Relaxed structures: Ti2V3Fe

In Ti2V3Fe, a fraction x of the V atoms was replaced by Nb. Every composition used one cell of 6 atoms with 3 of these sites, and the atoms and the lattice relaxed.

Ti2V3Fe (R-3m), relaxed in MS1 (VASP):
{"group": "R-3m", "cell": {"a": 5.058, "c": 11.452}, "sites": [["Fe", "3a", 0, 0, 0], ["Ti", "6c", 0, 0, 0.3749], ["V", "9d", 0, 0.5, 0.5]]}

Ti2NbV2Fe (C2/m), relaxed in PBEsol (our DFT code):
{"group": "C2/m", "cell": {"a": 8.336, "b": 5.052, "c": 4.91, "beta": 121.75}, "sites": [["Fe", "2a", 0, 0, 0], ["Nb", "2c", 0, 0, 0.5], ["Ti", "4i", 0.123, 0.5, 0.37], ["V", "4e", 0.25, 0.25, 0]]}

Ti2NbV2Fe (C2/m), relaxed in MS1 (VASP):
{"group": "C2/m", "cell": {"a": 8.302, "b": 5.131, "c": 4.918, "beta": 120.75}, "sites": [["Fe", "2a", 0, 0, 0], ["Nb", "2c", 0, 0, 0.5], ["Ti", "4i", 0.1225, 0.5, 0.3705], ["V", "4e", 0.25, 0.25, 0]]}

Ti2NbV2Fe (C2/m), relaxed in HSE06 (our DFT code):
{"group": "C2/m", "cell": {"a": 8.149, "b": 5.15, "c": 4.847, "beta": 118.99}, "sites": [["Fe", "2a", 0, 0, 0], ["Nb", "2c", 0, 0, 0.5], ["Ti", "4i", 0.1216, 0.5, 0.3688], ["V", "4e", 0.25, 0.25, 0]]}

Ti2Nb2VFe (C2/m), relaxed in PBEsol (our DFT code):
{"group": "C2/m", "cell": {"a": 8.342, "b": 5.367, "c": 4.925, "beta": 121.77}, "sites": [["Fe", "2a", 0, 0, 0], ["Nb", "4e", 0.25, 0.25, 0], ["Ti", "4i", 0.1272, 0.5, 0.3801], ["V", "2c", 0, 0, 0.5]]}

Ti2Nb2VFe (C2/m), relaxed in HSE06 (our DFT code):
{"group": "C2/m", "cell": {"a": 8.154, "b": 5.491, "c": 4.89, "beta": 119.85}, "sites": [["Fe", "2a", 0, 0, 0], ["Nb", "4e", 0.25, 0.25, 0], ["Ti", "4i", 0.1271, 0.5, 0.3826], ["V", "2c", 0, 0, 0.5]]}

Ti2Nb3Fe (R-3m), relaxed in PBEsol (our DFT code):
{"group": "R-3m", "cell": {"a": 5.445, "c": 11.625}, "sites": [["Fe", "3a", 0, 0, 0], ["Nb", "9d", 0, 0.5, 0.5], ["Ti", "6c", 0, 0, 0.3766]]}

Ti2Nb3Fe (R-3m), relaxed in MS1 (VASP):
{"group": "R-3m", "cell": {"a": 5.504, "c": 11.611}, "sites": [["Fe", "3a", 0, 0, 0], ["Nb", "9d", 0, 0.5, 0.5], ["Ti", "6c", 0, 0, 0.3764]]}

Ti2Nb3Fe (R-3m), relaxed in HSE06 (our DFT code):
{"group": "R-3m", "cell": {"a": 5.526, "c": 11.429}, "sites": [["Fe", "3a", 0, 0, 0], ["Nb", "9d", 0, 0.5, 0.5], ["Ti", "6c", 0, 0, 0.378]]}
